Relaxed structures from a DFT study of the aqueous cleavage of the Si-Si bond of Si(SiH3)2(OH)-SiH3 (a cluster model of silicon) by HF; no further explicit waters

They can include metastable forms and fragments. Learned potentials proposed many of the starting structures.

The reactants' complex (1 F, 11 H, 1 O and 4 Si atoms, singlet), relaxed in B3LYP-D4 in a continuum of water:
17
pbc="F F F"
O -1.486 -0.511 0.757
Si -0.015 -0.161 -0.027
Si 0.265 2.161 0.19
Si -0.152 -0.776 -2.294
Si 1.744 -1.311 1.031
F -3.028 1.037 1.96
H -1.789 -1.433 0.799
H -0.864 2.89 -0.445
H 0.348 2.549 1.622
H 1.532 2.536 -0.49
H 1.144 -0.469 -2.956
H -0.424 -2.232 -2.423
H -1.236 -0.024 -2.979
H 1.852 -0.909 2.459
H 1.52 -2.78 0.965
H 3.02 -0.989 0.339
H -2.43 0.422 1.492

The products' complex (1 F, 11 H, 1 O and 4 Si atoms, singlet), relaxed in B3LYP-D4 in a continuum of water:
17
pbc="F F F"
O 1.62 0.351 0.703
Si 0.369 -0.541 1.305
Si -1.658 0.665 1.351
Si 0.398 -2.598 0.163
Si 0.387 1.609 -2.24
F 0.714 -0.87 2.878
H 0.042 2.445 -1.064
H -2.607 -0.005 2.279
H -2.257 0.709 -0.006
H -1.409 2.052 1.823
H 1.754 -3.202 0.249
H -0.589 -3.515 0.789
H 0.038 -2.391 -1.261
H -0.234 2.196 -3.454
H 1.86 1.571 -2.413
H -0.13 0.235 -2.04
H 1.701 1.289 0.94
